Relaxed structures: Sr3BSbO3

In Sr3BSbO3, every Sr atom was replaced by Ca or Ba. Each began in the structure of Sr3BSbO3, and the atoms and the lattice relaxed within its symmetry.

Sr3BSbO3 (P63/mmc), relaxed in PBEsol:
{"group": "P6_3/mmc", "cell": {"a": 5.311, "c": 13.503}, "sites": [["B", "2c", "1/3", "2/3", 0.25], ["O", "6h", 0.0318, 0.5159, 0.25], ["Sb", "2a", 0, 0, 0], ["Sr", "2b", 0, 0, 0.25], ["Sr", "4f", "1/3", "2/3", 0.6107]]}

Ca3BSbO3 (P63/mmc), relaxed in PBEsol:
{"group": "P6_3/mmc", "cell": {"a": 5.109, "c": 12.643}, "sites": [["B", "2c", "1/3", "2/3", 0.25], ["Ca", "2b", 0, 0, 0.25], ["Ca", "4f", "1/3", "2/3", 0.613], ["O", "6h", 0.0221, 0.511, 0.25], ["Sb", "2a", 0, 0, 0]]}

Ba3BSbO3 (P63/mmc), relaxed in PBEsol:
{"group": "P6_3/mmc", "cell": {"a": 5.543, "c": 14.417}, "sites": [["B", "2c", "1/3", "2/3", 0.25], ["Ba", "2b", 0, 0, 0.25], ["Ba", "4f", "1/3", "2/3", 0.6093], ["O", "6h", 0.0429, 0.5214, 0.25], ["Sb", "2a", 0, 0, 0]]}

Ba3BSbO3 (P63/mmc), held on the lattice of Sr3BSbO3, relaxed in r2SCAN:
{"group": "P6_3/mmc", "cell": {"a": 5.345, "c": 13.671}, "sites": [["B", "2c", "1/3", "2/3", 0.25], ["Ba", "2b", 0, 0, 0.25], ["Ba", "4f", "1/3", "2/3", 0.6026], ["O", "6h", 0.0367, 0.5183, 0.25], ["Sb", "2a", 0, 0, 0]]}

Ba3BSbO3 (P63/mmc), held on the lattice of Sr3BSbO3, relaxed in PBEsol:
{"group": "P6_3/mmc", "cell": {"a": 5.311, "c": 13.504}, "sites": [["B", "2c", "1/3", "2/3", 0.25], ["Ba", "2b", 0, 0, 0.25], ["Ba", "4f", "1/3", "2/3", 0.6021], ["O", "6h", 0.0338, 0.5169, 0.25], ["Sb", "2a", 0, 0, 0]]}
